Relaxed surfaces of GaAl2P3 (Amm2)

Miller indices refer to the conventional cell with roughly a = 7.5 Å, b = 3.9 Å, c = 17.4 Å. A slab's termination, or an adsorbate's site, needn't be the most stable one. Unless it was free, the lattice is the bulk crystal's, which may come from another functional.

A (100) slab (8 Al, 4 Ga and 12 P atoms), relaxed in r2SCAN with the first 9 atoms held:
24
Lattice="3.8685 0 0 -1.9342 8.7164 0 0 0 27.8118" pbc="T T F"
Ga 0 0.02 11.979
P 1.934 1.306 12.491
Al 0 5.448 12.805
P 1.934 6.762 13.334
Al 1.934 2.498 14.478
P 0 3.827 14.478
P 1.934 6.762 15.621
Al 0 5.448 16.151
P 1.934 1.306 16.464
P 0 4.046 6.673
Al 1.934 3.001 7.323
P 1.934 6.764 8.369
Al 0 5.488 8.567
P 1.934 1.354 8.949
Ga 0 0.062 9.412
P 0 4.33 10.714
Al 1.934 2.922 10.757
Ga 0 0.082 16.916
P 0 4.244 18.198
Al 1.934 2.828 18.305
Ga 0 0.165 19.724
Al 0 5.901 19.834
P 1.934 1.391 20.142
P 1.934 6.755 20.702

A (001) slab (16 Al, 8 Ga and 24 P atoms), relaxed in r2SCAN with the first 26 atoms held:
48
Lattice="7.737 0 0 3.8685 7.5076 0 0 0 31.3728" pbc="T T F"
P 1.934 0 11.38
P 5.803 0 11.38
P 1.934 3.754 11.879
P 5.803 3.754 11.879
Al 0 0 12.824
Al 3.868 0 12.824
Al 3.868 3.754 13.207
Al 7.737 3.754 13.207
P 3.868 1.767 14.4
P 7.737 1.767 14.4
P 3.868 5.74 14.4
P 7.737 5.74 14.4
Ga 1.934 1.255 15.686
Ga 5.803 1.255 15.686
Ga 5.803 6.252 15.686
Ga 9.671 6.252 15.686
P 1.934 2.61 17.66
P 5.803 2.61 17.66
P 5.803 4.897 17.66
P 9.671 4.897 17.66
Al 3.868 2.081 18.974
Al 7.737 2.081 18.974
Al 3.868 5.427 18.974
Al 7.737 5.427 18.974
P 0 0 20.096
P 3.868 0 20.096
Ga 3.868 3.754 6.677
Ga 7.737 3.754 6.677
P 3.868 2.626 8.964
P 7.737 2.627 8.964
P 3.868 4.88 8.964
P 7.737 4.881 8.964
Al 1.934 2.085 10.245
Al 5.803 2.085 10.245
Al 5.803 5.422 10.245
Al 9.671 5.422 10.245
P 3.868 3.755 20.592
P 7.737 3.753 20.592
Al 1.899 0 21.569
Al 5.838 0 21.569
Al 1.934 3.754 21.908
Al 5.803 3.754 21.908
P 1.698 1.775 23.208
P 6.039 1.775 23.208
P 5.566 5.733 23.208
P 9.908 5.733 23.208
Ga 3.868 1.796 23.318
Ga 7.737 5.712 23.318

A (010) slab (24 Al, 12 Ga and 36 P atoms), relaxed in r2SCAN:
72
Lattice="7.5076 0 0 0 17.4328 0 0 0 23.6112" pbc="T T F"
P 1.802 7.456 6.737
P 5.705 7.456 6.737
P 3.754 13.589 6.656
P 2.627 2.017 6.8
P 4.881 2.017 6.8
P 0 13.161 6.894
Al 0 6.165 7.342
Al 3.754 6.507 7.42
Al 2.041 12.278 7.417
Al 5.467 12.278 7.417
Ga 1.254 0.343 7.524
Ga 6.253 0.343 7.524
Al 3.754 14.777 8.71
Al 2.079 3.189 8.797
Al 5.428 3.189 8.797
Ga 1.274 8.557 8.791
Ga 6.234 8.557 8.791
P 0 4.335 8.865
P 2.615 10.566 8.93
P 4.893 10.566 8.93
Al 0 14.476 8.862
P 1.798 16.015 8.941
P 5.71 16.015 8.941
P 3.754 4.8 8.975
P 3.754 13.524 10.736
P 2.607 1.902 10.793
P 4.9 1.902 10.793
Al 0 5.754 10.834
P 1.775 7.331 10.805
P 5.733 7.331 10.805
P 0 13.045 10.845
Al 3.754 6.118 10.932
Al 2.077 11.902 10.877
Al 5.43 11.902 10.877
Ga 1.27 17.337 10.889
Ga 6.238 17.337 10.889
Al 2.077 3.186 12.734
Al 5.43 3.186 12.734
Ga 1.27 8.621 12.722
Ga 6.238 8.621 12.722
Al 3.754 14.835 12.679
P 0 4.329 12.766
P 2.607 10.618 12.818
P 4.9 10.618 12.818
Al 0 14.47 12.777
P 1.775 16.048 12.806
P 5.733 16.048 12.806
P 3.754 4.808 12.875
P 3.754 13.517 14.636
P 2.615 1.85 14.681
P 4.893 1.85 14.681
Al 0 5.76 14.749
P 1.798 7.299 14.671
P 5.71 7.299 14.671
P 0 13.051 14.746
Al 2.079 11.906 14.814
Al 5.428 11.906 14.814
Ga 1.274 17.274 14.82
Ga 6.234 17.274 14.82
Al 3.754 6.061 14.901
Ga 1.254 9.06 16.088
Ga 6.253 9.06 16.088
Al 2.041 3.562 16.195
Al 5.467 3.562 16.195
Al 3.754 15.223 16.191
Al 0 14.881 16.269
P 0 4.445 16.718
P 2.627 10.733 16.811
P 4.881 10.733 16.811
P 1.802 16.173 16.874
P 5.705 16.173 16.874
P 3.754 4.873 16.955

A (101) slab (12 Al, 6 Ga and 18 P atoms), relaxed in r2SCAN with the first 15 atoms held:
36
Lattice="3.8685 0 0 0 18.9807 0 0 0 24.1205" pbc="T T F"
P 0 9.904 10.217
Ga 1.934 8.52 10.255
P 1.934 0.501 10.418
P 0 3.973 10.847
P 0 16.153 10.933
P 1.934 13.005 11.044
Al 1.934 2.647 11.418
Ga 0 18.502 11.397
Al 0 11.785 11.569
Al 1.934 15.156 11.939
Al 0 5.827 12.314
P 1.934 7.243 12.281
Ga 0 0.514 13.703
P 1.934 1.899 13.664
P 0 11.476 13.865
P 0 9.078 6.253
Ga 1.934 8.091 6.986
P 1.934 12.132 7.443
P 0 2.891 7.561
Al 0 10.86 7.856
Al 1.934 1.926 8.473
Al 0 5.018 8.716
P 1.934 6.467 8.691
P 0 15.472 8.835
Al 1.934 13.959 8.857
P 1.934 14.921 14.33
P 1.934 8.174 14.375
Al 1.934 3.931 14.602
P 0 5.159 14.752
Ga 1.934 10.512 14.793
Al 0 13.644 14.953
Al 1.934 17.077 15.26
Al 0 7.402 15.486
P 0 18.256 15.732
Ga 1.934 11.939 16.858
P 0 13.169 17.31

A (101) slab (12 Al, 6 Ga and 18 P atoms), relaxed in r2SCAN with the first 15 atoms held:
36
Lattice="3.8685 0 0 0 18.9807 0 0 0 24.1205" pbc="T T F"
P 0 9.904 10.217
Ga 1.934 8.52 10.255
P 1.934 0.501 10.418
P 0 3.973 10.847
P 0 16.153 10.933
P 1.934 13.005 11.044
Al 1.934 2.647 11.418
Ga 0 18.502 11.397
Al 0 11.785 11.569
Al 1.934 15.156 11.939
Al 0 5.827 12.314
P 1.934 7.243 12.281
Ga 0 0.514 13.703
P 1.934 1.899 13.664
P 0 11.476 13.865
P 0 9.08 6.25
Ga 1.934 8.087 6.984
P 1.934 12.117 7.534
P 0 2.888 7.556
Al 0 10.84 7.875
Al 1.934 1.924 8.476
Al 0 5.013 8.714
P 1.934 6.466 8.69
P 0 15.466 8.827
Al 1.934 14.025 8.862
P 1.934 14.914 14.332
P 1.934 8.177 14.374
Al 1.934 3.93 14.602
P 0 5.159 14.751
Ga 1.934 10.514 14.798
Al 0 13.643 14.955
Al 1.934 17.073 15.258
Al 0 7.403 15.483
P 0 18.253 15.731
Ga 1.934 11.936 16.862
P 0 13.167 17.313
